Relaxed crystal structures

La4Pt3 (I-43d), relaxed in r2SCAN:
{"group": "I-43d", "cell": {"a": 9.152}, "sites": [["La", "16c", 0.0574, 0.0574, 0.0574], ["Pt", "12a", 0.375, 0, 0.25]]}

La4Pt3 (R-3c), no spin, relaxed in r2SCAN:
{"group": "R-3c", "cell": {"a": 13.346, "c": 7.595}, "sites": [["La", "6b", 0, 0, 0], ["La", "18e", 0.449, 0, 0.25], ["Pt", "18e", 0.1851, 0, 0.25]]}

La8Pt7 (R-3), no spin, relaxed in r2SCAN:
{"group": "R-3", "cell": {"a": 8.974, "c": 17.74}, "sites": [["Pt", "3a", 0, 0, 0], ["La", "6c", 0, 0, 0.1741], ["La", "18f", 0.0634, 0.3736, 0.067], ["Pt", "18f", 0.3437, 0.2965, 0.0989]]}

La9Pt7 (R-3), relaxed in r2SCAN:
{"group": "R-3", "cell": {"a": 9.218, "c": 17.773}, "sites": [["La", "3a", 0, 0, 0], ["La", "6c", 0, 0, 0.1982], ["La", "18f", 0.0795, 0.3956, 0.0742], ["Pt", "18f", 0.3113, 0.2529, 0.0953], ["Pt", "3b", 0, 0, 0.5]]}

La3Pt4 (I-43d), no spin, relaxed in r2SCAN:
{"group": "I-43d", "cell": {"a": 8.802}, "sites": [["Pt", "16c", 0.0852, 0.0852, 0.0852], ["La", "12a", 0.375, 0, 0.25]]}

LaPt (R-3), no spin, relaxed in r2SCAN:
{"group": "R-3", "cell": {"a": 9.008, "c": 17.71}, "sites": [["Pt", "3a", 0, 0, 0], ["La", "6c", 0, 0, 0.1733], ["La", "18f", 0.0726, 0.3811, 0.0694], ["Pt", "18f", 0.3431, 0.2867, 0.0981], ["Pt", "3b", 0, 0, 0.5]]}

LaPt (Fm-3m), relaxed in PBE:
{"group": "Fm-3m", "cell": {"a": 6.025}, "sites": [["La", "4a", 0, 0, 0], ["Pt", "4b", 0.5, 0.5, 0.5]]}

La3Pt8 (P-4m2), relaxed in r2SCAN:
{"group": "P-4m2", "cell": {"a": 5.432, "c": 7.848}, "sites": [["La", "1c", 0.5, 0.5, 0.5], ["La", "2g", 0, 0.5, 0.2045], ["Pt", "4j", 0.2518, 0, 0.3802], ["Pt", "4k", 0.2506, 0.5, 0.8678]]}
